Relaxed structures from a DFT study of an adlayer of EtCp on Al/Ir-terminated IrAl(110)

They can include metastable forms and reference structures, such as a clean host or a free molecule. Learned potentials proposed many of the starting structures, and made any amorphous part.

A slab (Al56C14H18Ir56), relaxed in rev-vdW-DF2 with the first 56 atoms held:
144
Lattice="14.7277 0 0 -4.9092 12.1497 0 0 0 27.5" pbc="T T F"
Al 3.682 0 6
Al 11.046 0 6
Ir 1.227 0.868 6
Ir 8.591 0.868 6
Al 6.137 1.736 6
Al 13.5 1.736 6
Ir 3.682 2.603 6
Ir 11.046 2.603 6
Al 1.227 3.471 6
Al 8.591 3.471 6
Ir -1.227 4.339 6
Ir 6.137 4.339 6
Al 3.682 5.207 6
Al 11.046 5.207 6
Ir 1.227 6.075 6
Ir 8.591 6.075 6
Al -1.227 6.943 6
Al 6.137 6.943 6
Ir 3.682 7.811 6
Ir 11.046 7.811 6
Al 1.227 8.678 6
Al 8.591 8.678 6
Ir -1.227 9.546 6
Ir 6.137 9.546 6
Al -3.682 10.414 6
Al 3.682 10.414 6
Ir 1.227 11.282 6
Ir 8.591 11.282 6
Al 0 0 8.126
Al 7.364 0 8.126
Ir 4.909 0.868 8.126
Ir 12.273 0.868 8.126
Al 2.455 1.736 8.126
Al 9.819 1.736 8.126
Ir 0 2.603 8.126
Ir 7.364 2.603 8.126
Al 4.909 3.471 8.126
Al 12.273 3.471 8.126
Ir 2.455 4.339 8.126
Ir 9.819 4.339 8.126
Al 0 5.207 8.126
Al 7.364 5.207 8.126
Ir -2.455 6.075 8.126
Ir 4.909 6.075 8.126
Al 2.455 6.943 8.126
Al 9.819 6.943 8.126
Ir 0 7.811 8.126
Ir 7.364 7.811 8.126
Al -2.455 8.678 8.126
Al 4.909 8.678 8.126
Ir 2.455 9.546 8.126
Ir 9.819 9.546 8.126
Al 0 10.414 8.126
Al 7.364 10.414 8.126
Ir -2.455 11.282 8.126
Ir 4.909 11.282 8.126
Al 11.044 0.002 10.245
Ir 1.231 0.862 10.181
Ir 8.59 0.868 10.193
Al 6.139 1.737 10.236
Ir 3.681 2.608 10.18
Al 1.233 3.475 10.237
Ir 6.144 4.336 10.193
Ir -1.26 4.368 10.243
Ir 1.205 6.099 10.202
Ir 8.606 6.052 10.206
Ir 3.667 7.836 10.207
Ir 11.068 7.786 10.202
Ir -1.196 9.518 10.25
Ir 6.129 9.552 10.193
Al -3.683 10.412 10.248
Ir 1.251 11.243 10.243
Ir 8.588 11.281 10.186
Al 3.689 0.002 10.263
Al 13.499 1.737 10.263
Ir 11.024 2.64 10.251
Al 8.579 3.472 10.29
Al 3.686 5.201 10.258
Al 11.042 5.205 10.307
Al -1.227 6.941 10.302
Al 6.137 6.943 10.25
Al 1.228 8.679 10.309
Al 8.587 8.684 10.255
Al 3.692 10.414 10.286
Ir 4.937 0.932 12.241
Ir 0.062 2.592 12.24
Ir 12.266 0.812 12.258
Ir 7.32 2.593 12.28
Ir 2.453 4.323 12.263
Ir 4.921 6.081 12.26
Ir 7.355 7.806 12.261
Ir 9.813 9.556 12.263
Ir -2.496 11.309 12.259
Ir 4.935 11.293 12.279
Al 7.383 0.007 12.439
Al 9.783 1.73 12.418
Ir 9.812 4.39 12.416
Al 0.024 5.186 12.404
Ir 12.221 6.075 12.416
Al 2.504 6.87 12.386
Al 9.768 7.012 12.391
Ir 0.048 7.799 12.419
Al -2.484 8.692 12.391
Ir 2.454 9.497 12.415
Al 14.712 0.002 12.472
Al 2.49 1.745 12.486
Al 4.886 3.499 12.542
Al 7.338 5.199 12.462
Al 4.935 8.685 12.461
Al 7.378 10.385 12.526
Al 12.359 3.357 12.557
Al -0.061 10.543 12.558
C 10.519 3.874 14.482
C 12.459 5.224 14.463
C 10.086 5.253 14.453
C 11.318 6.112 14.45
C 0.957 7.756 14.452
C -0.2 8.625 14.476
C 2.176 8.634 14.45
C 1.72 10.005 14.472
C 12.013 3.792 14.563
C 0.223 10.063 14.563
H 12.436 1.004 14.736
H -2.264 11.392 14.722
H 9.898 3.102 14.943
H -1.325 5.516 14.932
H 9.173 5.598 14.943
H 0.985 6.78 14.942
H -1.136 8.305 14.941
H 3.091 8.307 14.949
H 2.316 10.792 14.941
H 11.308 7.084 14.95
H -0.98 3.02 15.542
H 0.068 11.952 15.549
C 12.222 1.502 15.709
C 12.651 2.962 15.664
C -0.354 10.938 15.664
C -1.874 11.021 15.697
H 11.143 1.384 15.895
H -2.348 10.044 15.877
H 12.764 0.951 16.492
H -2.219 11.713 16.479
H 12.421 3.432 16.645
H 0.004 10.561 16.646

A slab (Al56C21H27Ir56), relaxed in rev-vdW-DF2 with the first 56 atoms held:
160
Lattice="14.7277 0 0 -4.9092 12.1497 0 0 0 27.5" pbc="T T F"
Al 3.682 0 6
Al 11.046 0 6
Ir 1.227 0.868 6
Ir 8.591 0.868 6
Al 6.137 1.736 6
Al 13.5 1.736 6
Ir 3.682 2.603 6
Ir 11.046 2.603 6
Al 1.227 3.471 6
Al 8.591 3.471 6
Ir -1.227 4.339 6
Ir 6.137 4.339 6
Al 3.682 5.207 6
Al 11.046 5.207 6
Ir 1.227 6.075 6
Ir 8.591 6.075 6
Al -1.227 6.943 6
Al 6.137 6.943 6
Ir 3.682 7.811 6
Ir 11.046 7.811 6
Al 1.227 8.678 6
Al 8.591 8.678 6
Ir -1.227 9.546 6
Ir 6.137 9.546 6
Al -3.682 10.414 6
Al 3.682 10.414 6
Ir 1.227 11.282 6
Ir 8.591 11.282 6
Al 0 0 8.126
Al 7.364 0 8.126
Ir 4.909 0.868 8.126
Ir 12.273 0.868 8.126
Al 2.455 1.736 8.126
Al 9.819 1.736 8.126
Ir 0 2.603 8.126
Ir 7.364 2.603 8.126
Al 4.909 3.471 8.126
Al 12.273 3.471 8.126
Ir 2.455 4.339 8.126
Ir 9.819 4.339 8.126
Al 0 5.207 8.126
Al 7.364 5.207 8.126
Ir -2.455 6.075 8.126
Ir 4.909 6.075 8.126
Al 2.455 6.943 8.126
Al 9.819 6.943 8.126
Ir 0 7.811 8.126
Ir 7.364 7.811 8.126
Al -2.455 8.678 8.126
Al 4.909 8.678 8.126
Ir 2.455 9.546 8.126
Ir 9.819 9.546 8.126
Al 0 10.414 8.126
Al 7.364 10.414 8.126
Ir -2.455 11.282 8.126
Ir 4.909 11.282 8.126
Ir 1.262 0.829 10.241
Ir 8.611 0.848 10.211
Al 13.502 1.73 10.229
Ir 11.02 2.623 10.208
Ir 6.145 4.333 10.186
Ir -1.25 4.374 10.196
Al 3.687 5.207 10.238
Ir 8.622 6.042 10.236
Ir 1.222 6.076 10.189
Al 6.131 6.945 10.234
Ir 3.664 7.836 10.205
Al 8.586 8.674 10.246
Ir -1.241 9.562 10.205
Ir 6.105 9.592 10.215
Ir 1.226 11.282 10.209
Ir 8.592 11.28 10.192
Al 3.683 0.001 10.309
Al 11.048 0.007 10.283
Al 6.147 1.741 10.273
Ir 3.705 2.565 10.252
Al 1.228 3.46 10.254
Al 8.591 3.468 10.274
Al 11.046 5.21 10.306
Al -1.217 6.942 10.273
Ir 11.063 7.781 10.251
Al 1.221 8.664 10.262
Al -3.683 10.407 10.268
Al 3.683 10.409 10.294
Ir -0.049 2.598 12.231
Ir 2.464 4.38 12.245
Ir 4.901 6.084 12.249
Ir 7.31 7.824 12.224
Ir 12.284 0.885 12.268
Ir 7.382 2.62 12.286
Ir 0.011 7.805 12.285
Ir 9.796 9.585 12.269
Al 14.71 0.021 12.443
Al 7.353 0.056 12.351
Ir 4.916 0.819 12.417
Al 9.836 1.739 12.441
Al 12.302 3.425 12.398
Al 4.932 3.5 12.415
Ir 9.861 4.348 12.417
Al 0.014 5.189 12.419
Al 7.333 5.226 12.423
Ir 12.279 6.039 12.411
Al 2.466 6.954 12.448
Al -2.439 8.674 12.387
Ir 2.482 9.553 12.378
Al 0.044 10.353 12.369
Al 7.353 10.422 12.409
Ir -2.409 11.265 12.42
Ir 4.864 11.261 12.431
Al 9.722 7.03 12.544
Al 2.365 1.84 12.582
Al 4.926 8.619 12.569
C 10.77 4.334 14.449
C 12.009 5.184 14.444
C -1.486 11.227 14.445
C 3.799 11.194 14.412
C -0.259 12.094 14.443
C 4.208 1.32 14.487
C 9.635 5.229 14.47
C 11.584 6.567 14.47
C 2.915 9.984 14.523
C -2.633 12.107 14.474
C 2.715 1.391 14.574
C 10.089 6.658 14.555
C 5.161 10.767 14.636
H 9.671 9.441 14.652
H 8.349 0.019 14.764
H 2.272 4.182 14.803
H 3.398 6.83 14.78
H 4.827 2.093 14.947
H -1.807 4.834 14.935
H 8.691 4.937 14.937
H -2.517 7.332 14.935
H -1.471 10.252 14.938
H -3.57 11.801 14.949
H 0.653 11.76 14.943
H 10.77 3.366 14.954
H 1.953 10.12 15.029
H 5.941 11.437 14.998
C 3.786 8.923 15.068
C 5.098 9.36 15.058
H 1.156 7.884 15.316
H 5.957 8.783 15.403
H 8.364 7.452 15.529
H 0.984 2.148 15.571
C 9.461 7.511 15.642
C 3.306 7.601 15.579
C 9.891 8.973 15.643
C 2.081 2.203 15.693
C 2.507 3.665 15.757
H 10.972 9.09 15.824
H 3.589 3.782 15.926
C 1.872 7.617 16.112
H 4.006 7.254 16.359
H 9.355 9.551 16.412
H 1.591 6.623 16.488
H 1.982 4.191 16.569
H 9.697 7.073 16.635
H 2.311 1.72 16.667
H 1.759 8.339 16.937

A slab (Al56C21H27Ir56), relaxed in rev-vdW-DF2 with the first 56 atoms held:
160
Lattice="14.7277 0 0 -4.9092 12.1497 0 0 0 27.5" pbc="T T F"
Al 3.682 0 6
Al 11.046 0 6
Ir 1.227 0.868 6
Ir 8.591 0.868 6
Al 6.137 1.736 6
Al 13.5 1.736 6
Ir 3.682 2.603 6
Ir 11.046 2.603 6
Al 1.227 3.471 6
Al 8.591 3.471 6
Ir -1.227 4.339 6
Ir 6.137 4.339 6
Al 3.682 5.207 6
Al 11.046 5.207 6
Ir 1.227 6.075 6
Ir 8.591 6.075 6
Al -1.227 6.943 6
Al 6.137 6.943 6
Ir 3.682 7.811 6
Ir 11.046 7.811 6
Al 1.227 8.678 6
Al 8.591 8.678 6
Ir -1.227 9.546 6
Ir 6.137 9.546 6
Al -3.682 10.414 6
Al 3.682 10.414 6
Ir 1.227 11.282 6
Ir 8.591 11.282 6
Al 0 0 8.126
Al 7.364 0 8.126
Ir 4.909 0.868 8.126
Ir 12.273 0.868 8.126
Al 2.455 1.736 8.126
Al 9.819 1.736 8.126
Ir 0 2.603 8.126
Ir 7.364 2.603 8.126
Al 4.909 3.471 8.126
Al 12.273 3.471 8.126
Ir 2.455 4.339 8.126
Ir 9.819 4.339 8.126
Al 0 5.207 8.126
Al 7.364 5.207 8.126
Ir -2.455 6.075 8.126
Ir 4.909 6.075 8.126
Al 2.455 6.943 8.126
Al 9.819 6.943 8.126
Ir 0 7.811 8.126
Ir 7.364 7.811 8.126
Al -2.455 8.678 8.126
Al 4.909 8.678 8.126
Ir 2.455 9.546 8.126
Ir 9.819 9.546 8.126
Al 0 10.414 8.126
Al 7.364 10.414 8.126
Ir -2.455 11.282 8.126
Ir 4.909 11.282 8.126
Ir 1.199 0.9 10.228
Ir 8.612 0.855 10.198
Al 6.13 1.738 10.241
Ir 3.656 2.635 10.205
Ir 11.026 2.628 10.214
Ir -1.219 4.332 10.22
Ir 6.135 4.338 10.194
Ir 8.617 6.035 10.223
Ir 1.241 6.062 10.194
Ir 3.658 7.837 10.228
Ir 11.062 7.785 10.207
Al 8.588 8.674 10.249
Ir -1.22 9.546 10.195
Ir 6.114 9.577 10.204
Al -3.685 10.411 10.241
Ir 1.253 11.245 10.212
Ir 8.581 11.288 10.188
Al 3.682 0.008 10.256
Al 11.053 0.008 10.262
Al 13.491 1.731 10.284
Al 1.222 3.468 10.302
Al 8.587 3.466 10.289
Al 3.69 5.215 10.265
Al 11.042 5.212 10.299
Al 6.14 6.947 10.251
Al -1.219 6.956 10.266
Al 1.225 8.679 10.285
Al 3.682 10.411 10.307
Ir 7.372 7.804 12.248
Ir 9.816 9.552 12.25
Ir 4.923 0.879 12.251
Ir 12.238 0.853 12.285
Ir 7.335 2.595 12.273
Ir 4.903 6.079 12.266
Ir -0.007 7.827 12.286
Ir -2.479 11.282 12.252
Al 7.324 0.043 12.395
Al 12.29 3.417 12.361
Ir 2.419 4.339 12.376
Ir 9.856 4.358 12.434
Al 7.346 5.212 12.429
Al -0.038 5.268 12.373
Ir 12.245 6.071 12.377
Al 2.44 6.934 12.421
Al -2.466 8.688 12.443
Ir 4.888 11.275 12.382
Al 9.786 12.131 12.423
Al 2.526 1.706 12.49
Al 9.784 1.726 12.456
Ir 0.028 2.626 12.456
Al 4.903 3.474 12.465
Al 4.979 8.655 12.496
Ir 2.482 9.563 12.453
Al -0.026 10.44 12.453
Al 7.37 10.395 12.46
Al 9.783 7.01 12.561
C 0.506 3.586 14.438
C 10.917 4.443 14.427
C 2.948 10.548 14.433
C 1.96 3.954 14.502
C 11.798 5.658 14.518
C 4.405 10.899 14.506
C 9.552 4.869 14.629
C 0.39 2.171 14.692
H 4.264 6.546 14.673
C 2.813 9.136 14.69
H -3.025 11.748 14.66
H 11.277 3.473 14.787
H -0.248 4.302 14.786
H 2.195 11.273 14.764
C 2.618 2.72 14.972
H 8.771 4.206 15.003
H 2.213 4.875 15.041
C 9.602 6.292 14.999
C 10.911 6.736 15
C 5.047 9.658 14.98
H 4.664 11.816 15.047
H -0.525 1.701 15.057
C 1.721 1.68 15.093
H -1.979 5.546 15.054
H -2.336 8.274 15.12
C 4.135 8.632 15.1
H 1.89 8.684 15.058
H 3.682 2.659 15.202
H 10.721 8.866 15.166
H 6.11 9.586 15.214
H 8.739 6.88 15.307
H 4.161 0.287 15.412
H 6.54 7.211 15.398
C 1.993 0.283 15.544
C 11.385 8.056 15.522
C 4.384 7.232 15.555
C 3.374 0.067 16.152
C 5.766 6.996 16.153
H -3.715 12.118 16.24
H 3.586 6.937 16.261
H 5.883 5.947 16.462
H -1.412 11.169 16.465
H 3.535 0.711 17.03
H 5.944 7.639 17.029
C 11.441 8.073 17.058
H -2.62 7.286 17.441
H -2.912 9.043 17.418
H 10.443 7.908 17.488

A slab (Al56C21H27Ir56), relaxed in rev-vdW-DF2 with the first 56 atoms held:
160
Lattice="14.7277 0 0 -4.9092 12.1497 0 0 0 27.5" pbc="T T F"
Al 3.682 0 6
Al 11.046 0 6
Ir 1.227 0.868 6
Ir 8.591 0.868 6
Al 6.137 1.736 6
Al 13.5 1.736 6
Ir 3.682 2.603 6
Ir 11.046 2.603 6
Al 1.227 3.471 6
Al 8.591 3.471 6
Ir -1.227 4.339 6
Ir 6.137 4.339 6
Al 3.682 5.207 6
Al 11.046 5.207 6
Ir 1.227 6.075 6
Ir 8.591 6.075 6
Al -1.227 6.943 6
Al 6.137 6.943 6
Ir 3.682 7.811 6
Ir 11.046 7.811 6
Al 1.227 8.678 6
Al 8.591 8.678 6
Ir -1.227 9.546 6
Ir 6.137 9.546 6
Al -3.682 10.414 6
Al 3.682 10.414 6
Ir 1.227 11.282 6
Ir 8.591 11.282 6
Al 0 0 8.126
Al 7.364 0 8.126
Ir 4.909 0.868 8.126
Ir 12.273 0.868 8.126
Al 2.455 1.736 8.126
Al 9.819 1.736 8.126
Ir 0 2.603 8.126
Ir 7.364 2.603 8.126
Al 4.909 3.471 8.126
Al 12.273 3.471 8.126
Ir 2.455 4.339 8.126
Ir 9.819 4.339 8.126
Al 0 5.207 8.126
Al 7.364 5.207 8.126
Ir -2.455 6.075 8.126
Ir 4.909 6.075 8.126
Al 2.455 6.943 8.126
Al 9.819 6.943 8.126
Ir 0 7.811 8.126
Ir 7.364 7.811 8.126
Al -2.455 8.678 8.126
Al 4.909 8.678 8.126
Ir 2.455 9.546 8.126
Ir 9.819 9.546 8.126
Al 0 10.414 8.126
Al 7.364 10.414 8.126
Ir -2.455 11.282 8.126
Ir 4.909 11.282 8.126
Ir 1.203 0.906 10.246
Ir 8.615 0.854 10.196
Al 6.134 1.74 10.238
Ir 3.648 2.639 10.247
Ir 11.023 2.626 10.213
Ir -1.227 4.339 10.21
Ir 6.138 4.34 10.191
Ir 8.618 6.034 10.222
Ir 1.242 6.058 10.205
Al 6.143 6.947 10.245
Ir 3.66 7.836 10.225
Ir 11.063 7.785 10.206
Ir -1.216 9.541 10.187
Ir 6.115 9.575 10.203
Al -3.687 10.41 10.233
Ir 1.255 11.244 10.211
Ir 8.583 11.287 10.191
Al 3.676 0.004 10.256
Al 11.054 0.006 10.263
Al 13.487 1.728 10.279
Al 1.225 3.471 10.306
Al 8.589 3.466 10.284
Al 3.685 5.215 10.273
Al 11.044 5.214 10.296
Al -1.221 6.957 10.262
Al 1.225 8.679 10.28
Al 8.59 8.673 10.251
Al 3.684 10.409 10.305
Ir 4.946 0.857 12.242
Ir 7.37 7.798 12.247
Ir -2.482 11.232 12.238
Ir 12.237 0.845 12.287
Ir 7.353 2.596 12.271
Al 12.281 3.412 12.349
Ir 4.921 6.09 12.265
Ir -0.001 7.817 12.283
Ir 9.824 9.549 12.252
Al 7.346 0.042 12.39
Ir -0.002 2.653 12.412
Al 4.929 3.48 12.414
Ir 2.41 4.357 12.415
Ir 9.856 4.363 12.434
Al 7.355 5.212 12.441
Al -0.045 5.269 12.368
Ir 12.246 6.072 12.38
Al 2.453 6.947 12.402
Al -0.027 10.417 12.429
Ir 4.891 11.266 12.382
Al 9.794 12.13 12.427
Al 9.79 1.722 12.461
Al -2.464 8.668 12.458
Al 4.984 8.659 12.502
Ir 2.486 9.558 12.452
Al 7.376 10.389 12.458
Al 2.525 1.62 12.576
Al 9.785 7.011 12.551
C 0.271 3.527 14.439
C 1.492 4.403 14.443
C 10.961 4.433 14.407
C 2.94 10.553 14.431
C 0.728 2.155 14.469
C 2.647 3.534 14.484
C 11.812 5.667 14.521
C 4.398 10.904 14.508
C 2.224 2.098 14.572
C 9.587 4.818 14.637
H 11.348 3.464 14.746
H 4.27 6.559 14.663
C 2.805 9.142 14.694
H 4.708 0.763 14.789
H 2.186 11.277 14.761
H 0.129 1.371 14.939
H -0.64 3.848 14.949
H 3.581 3.862 14.947
H 1.468 5.382 14.929
H -2.674 8.51 14.919
H 8.83 4.125 15.006
H -1.959 5.559 15.047
C 5.039 9.664 14.985
H 4.655 11.823 15.046
C 9.61 6.225 15.064
C 10.903 6.703 15.066
C 4.126 8.638 15.106
H 1.881 8.69 15.059
H 9.651 9.247 15.217
H 6.101 9.594 15.222
H 8.731 6.774 15.394
H 6.535 7.227 15.413
H 2.363 0.212 15.565
C 4.378 7.237 15.554
C 11.38 8 15.638
C 2.781 1.227 15.688
C 4.301 1.142 15.751
H 4.771 2.123 15.929
C 10.284 8.966 16.076
C 5.757 7.003 16.161
H 3.576 6.931 16.251
H 5.878 5.953 16.464
H -2.689 7.753 16.493
H 10.723 9.889 16.482
H 4.626 0.463 16.554
H 2.402 1.603 16.663
H 9.642 8.522 16.852
H 5.925 7.642 17.041

A slab (Al56C21H27Ir56), relaxed in rev-vdW-DF2 with the first 56 atoms held:
160
Lattice="14.7277 0 0 -4.9092 12.1497 0 0 0 27.5" pbc="T T F"
Al 3.682 0 6
Al 11.046 0 6
Ir 1.227 0.868 6
Ir 8.591 0.868 6
Al 6.137 1.736 6
Al 13.5 1.736 6
Ir 3.682 2.603 6
Ir 11.046 2.603 6
Al 1.227 3.471 6
Al 8.591 3.471 6
Ir -1.227 4.339 6
Ir 6.137 4.339 6
Al 3.682 5.207 6
Al 11.046 5.207 6
Ir 1.227 6.075 6
Ir 8.591 6.075 6
Al -1.227 6.943 6
Al 6.137 6.943 6
Ir 3.682 7.811 6
Ir 11.046 7.811 6
Al 1.227 8.678 6
Al 8.591 8.678 6
Ir -1.227 9.546 6
Ir 6.137 9.546 6
Al -3.682 10.414 6
Al 3.682 10.414 6
Ir 1.227 11.282 6
Ir 8.591 11.282 6
Al 0 0 8.126
Al 7.364 0 8.126
Ir 4.909 0.868 8.126
Ir 12.273 0.868 8.126
Al 2.455 1.736 8.126
Al 9.819 1.736 8.126
Ir 0 2.603 8.126
Ir 7.364 2.603 8.126
Al 4.909 3.471 8.126
Al 12.273 3.471 8.126
Ir 2.455 4.339 8.126
Ir 9.819 4.339 8.126
Al 0 5.207 8.126
Al 7.364 5.207 8.126
Ir -2.455 6.075 8.126
Ir 4.909 6.075 8.126
Al 2.455 6.943 8.126
Al 9.819 6.943 8.126
Ir 0 7.811 8.126
Ir 7.364 7.811 8.126
Al -2.455 8.678 8.126
Al 4.909 8.678 8.126
Ir 2.455 9.546 8.126
Ir 9.819 9.546 8.126
Al 0 10.414 8.126
Al 7.364 10.414 8.126
Ir -2.455 11.282 8.126
Ir 4.909 11.282 8.126
Ir 1.248 0.834 10.209
Ir 8.59 0.866 10.195
Al 13.499 1.732 10.245
Ir 3.684 2.606 10.195
Ir 11.023 2.625 10.205
Ir -1.241 4.37 10.207
Ir 6.123 4.365 10.211
Ir 1.253 6.045 10.21
Ir 8.614 6.046 10.25
Ir 3.711 7.774 10.225
Ir 11.065 7.772 10.244
Al 8.595 8.678 10.247
Ir -1.252 9.577 10.225
Ir 6.136 9.551 10.194
Al 3.676 10.413 10.246
Ir 1.201 11.311 10.207
Ir 8.59 11.285 10.186
Al 11.046 0.001 10.258
Al 6.15 1.738 10.261
Al 1.211 3.462 10.268
Al 8.589 3.458 10.276
Al 3.682 5.21 10.297
Al 11.046 5.206 10.306
Al -1.212 6.944 10.271
Al 6.139 6.942 10.271
Al 1.231 8.678 10.254
Al -3.681 10.416 10.266
Al -1.225 12.148 10.297
Ir 9.812 9.586 12.245
Ir 12.266 0.872 12.264
Ir -0.024 2.574 12.265
Ir 7.365 2.595 12.283
Ir 0.005 7.821 12.263
Ir 7.331 7.846 12.264
Ir 2.472 9.55 12.25
Ir 4.898 11.28 12.269
Ir 4.888 0.861 12.374
Al 2.406 1.782 12.353
Al 4.944 3.419 12.357
Al 12.307 3.409 12.389
Ir 9.857 4.32 12.409
Ir 2.484 4.35 12.378
Al 0.023 5.194 12.412
Al 7.362 5.195 12.388
Ir 4.879 6.045 12.443
Ir 12.269 6.023 12.416
Al -2.442 8.685 12.392
Ir -2.417 11.315 12.437
Al 14.693 0.005 12.475
Al 9.818 1.702 12.459
Al 2.413 6.992 12.536
Al 9.764 7.04 12.539
Al 4.895 8.704 12.459
Al 0.064 10.379 12.547
Al 7.351 10.448 12.469
Al 2.45 12.139 12.454
C 2.879 0.189 14.401
C 10.751 4.289 14.442
C 4.492 5.033 14.41
C 11.974 5.162 14.442
C 4.306 0.655 14.512
C 3.073 4.545 14.516
C 9.598 5.161 14.468
C 11.522 6.536 14.458
C 4.481 6.459 14.646
C 10.024 6.599 14.553
C -2.043 10.914 14.644
H 2.063 0.835 14.746
H 7.555 7.926 14.712
H 5.316 4.399 14.759
H 10.771 3.315 14.937
H 8.662 4.836 14.93
H -2.61 7.321 14.931
H 7.07 0.185 14.958
H 4.47 1.614 15.019
H 2.919 3.581 15.018
H -1.848 4.828 14.952
H 0.332 4.926 14.963
H 5.346 7.006 15.018
H -2.922 10.389 15.019
C 2.32 5.688 15.073
C 3.121 6.81 15.078
H 0.076 7.436 15.059
H 2.276 9.818 15.143
C -0.687 10.541 15.076
C 0.133 11.651 15.072
H 2.831 7.8 15.424
H -0.41 9.549 15.427
H 9.88 8.484 15.549
C 0.948 5.544 15.649
C 9.457 7.47 15.659
C 7.937 7.558 15.694
C 1.506 11.771 15.653
H 7.474 6.577 15.883
C 0.237 6.849 15.983
C 2.171 10.455 16.037
H -0.742 6.657 16.448
H 3.178 10.631 16.443
H 6.333 0.282 16.538
H 7.59 8.253 16.473
H 1.044 4.92 16.56
H 9.811 7.087 16.641
H 0.827 7.46 16.683
H 1.584 9.912 16.794

A slab (Al56C28H36Ir56), relaxed in rev-vdW-DF2 with the first 56 atoms held:
176
Lattice="14.7277 0 0 -4.9092 12.1497 0 0 0 27.5" pbc="T T F"
Al 3.682 0 6
Al 11.046 0 6
Ir 1.227 0.868 6
Ir 8.591 0.868 6
Al 6.137 1.736 6
Al 13.5 1.736 6
Ir 3.682 2.603 6
Ir 11.046 2.603 6
Al 1.227 3.471 6
Al 8.591 3.471 6
Ir -1.227 4.339 6
Ir 6.137 4.339 6
Al 3.682 5.207 6
Al 11.046 5.207 6
Ir 1.227 6.075 6
Ir 8.591 6.075 6
Al -1.227 6.943 6
Al 6.137 6.943 6
Ir 3.682 7.811 6
Ir 11.046 7.811 6
Al 1.227 8.678 6
Al 8.591 8.678 6
Ir -1.227 9.546 6
Ir 6.137 9.546 6
Al -3.682 10.414 6
Al 3.682 10.414 6
Ir 1.227 11.282 6
Ir 8.591 11.282 6
Al 0 0 8.126
Al 7.364 0 8.126
Ir 4.909 0.868 8.126
Ir 12.273 0.868 8.126
Al 2.455 1.736 8.126
Al 9.819 1.736 8.126
Ir 0 2.603 8.126
Ir 7.364 2.603 8.126
Al 4.909 3.471 8.126
Al 12.273 3.471 8.126
Ir 2.455 4.339 8.126
Ir 9.819 4.339 8.126
Al 0 5.207 8.126
Al 7.364 5.207 8.126
Ir -2.455 6.075 8.126
Ir 4.909 6.075 8.126
Al 2.455 6.943 8.126
Al 9.819 6.943 8.126
Ir 0 7.811 8.126
Ir 7.364 7.811 8.126
Al -2.455 8.678 8.126
Al 4.909 8.678 8.126
Ir 2.455 9.546 8.126
Ir 9.819 9.546 8.126
Al 0 10.414 8.126
Al 7.364 10.414 8.126
Ir -2.455 11.282 8.126
Ir 4.909 11.282 8.126
Ir 1.248 0.838 10.208
Ir 8.611 0.838 10.208
Ir 3.708 2.569 10.224
Ir 11.072 2.569 10.224
Al 1.227 3.471 10.25
Al 8.591 3.471 10.25
Ir -1.253 4.374 10.224
Ir 6.111 4.374 10.224
Ir 1.207 6.105 10.208
Ir 8.571 6.105 10.208
Ir 3.7 7.777 10.209
Ir 11.064 7.777 10.209
Ir -1.227 9.546 10.196
Ir 6.137 9.546 10.196
Ir 1.209 11.315 10.209
Ir 8.573 11.315 10.209
Al 3.677 0.003 10.294
Al 11.041 0.003 10.294
Al 6.147 1.741 10.279
Al 13.511 1.741 10.279
Al 3.672 5.202 10.279
Al 11.035 5.202 10.279
Al -1.222 6.94 10.294
Al 6.141 6.94 10.294
Al 1.243 8.685 10.261
Al 8.606 8.685 10.261
Al -3.697 10.407 10.261
Al 3.667 10.407 10.261
Ir 0.009 2.621 12.264
Ir 7.372 2.621 12.264
Ir 2.446 4.321 12.264
Ir 9.81 4.321 12.264
Al -2.492 8.724 12.348
Al 4.872 8.724 12.348
Ir 2.455 9.546 12.276
Ir 9.818 9.546 12.276
Al 0.038 10.368 12.348
Al 7.402 10.368 12.348
Al 0.028 0.012 12.42
Al 7.392 0.012 12.42
Ir 4.874 0.837 12.43
Ir 12.238 0.837 12.43
Al 4.909 3.471 12.416
Al 12.273 3.471 12.416
Ir -2.42 6.106 12.43
Ir 4.944 6.106 12.43
Al 2.426 6.93 12.419
Al 9.79 6.93 12.42
Ir -0.02 7.8 12.378
Ir 7.344 7.8 12.378
Ir -2.434 11.292 12.378
Ir 4.93 11.292 12.378
Al 2.41 1.774 12.545
Al 9.774 1.774 12.545
Al 0.045 5.169 12.545
Al 7.409 5.168 12.545
C -2.056 7.178 14.38
C 5.307 7.178 14.38
C -0.398 11.915 14.38
C 6.966 11.915 14.38
C -0.624 7.623 14.515
C 6.738 7.624 14.516
C -1.83 11.468 14.515
C 5.534 11.468 14.515
C 4.553 1.186 14.645
C 11.917 1.186 14.645
C -2.101 5.757 14.645
C 5.264 5.757 14.645
H -2.866 7.845 14.705
H 4.496 7.844 14.705
H 0.412 11.249 14.705
H 7.777 11.25 14.705
H 5.448 1.698 14.994
H 12.812 1.698 14.994
H 4.368 5.246 14.994
H 11.731 5.247 14.994
H 2.153 6.949 14.955
H 9.517 6.95 14.958
H -0.458 8.586 15.014
H 6.904 8.588 15.014
H -1.995 10.505 15.014
H 5.369 10.505 15.014
H -4.608 12.139 14.955
H 2.755 12.142 14.953
C 2.38 0.475 15.116
C 9.744 0.475 15.116
C 3.221 1.566 15.127
C 10.585 1.566 15.127
C -0.769 5.375 15.127
C 6.595 5.377 15.129
C 0.074 6.465 15.116
C 7.437 6.467 15.118
H 0.378 2.44 15.47
H 7.745 2.441 15.474
H 2.971 2.561 15.492
H 10.335 2.56 15.493
H -0.52 4.381 15.492
H 6.845 4.382 15.495
H 2.073 4.498 15.466
H 9.436 4.501 15.477
C 1.011 0.387 15.709
C 8.375 0.388 15.709
C 1.443 6.551 15.71
C 8.806 6.555 15.712
C 0.482 1.698 16.279
C 7.847 1.697 16.281
C 1.97 5.239 16.277
C 9.333 5.245 16.285
H 1.416 7.33 16.496
H 8.778 7.336 16.496
H -3.87 11.757 16.495
H 3.492 11.755 16.492
H 2.953 5.381 16.75
H -0.5 1.554 16.752
H 6.864 1.554 16.753
H 10.315 5.388 16.758
H 1.164 2.108 17.039
H 8.529 2.105 17.042
H 1.289 4.827 17.036
H 8.651 4.836 17.045
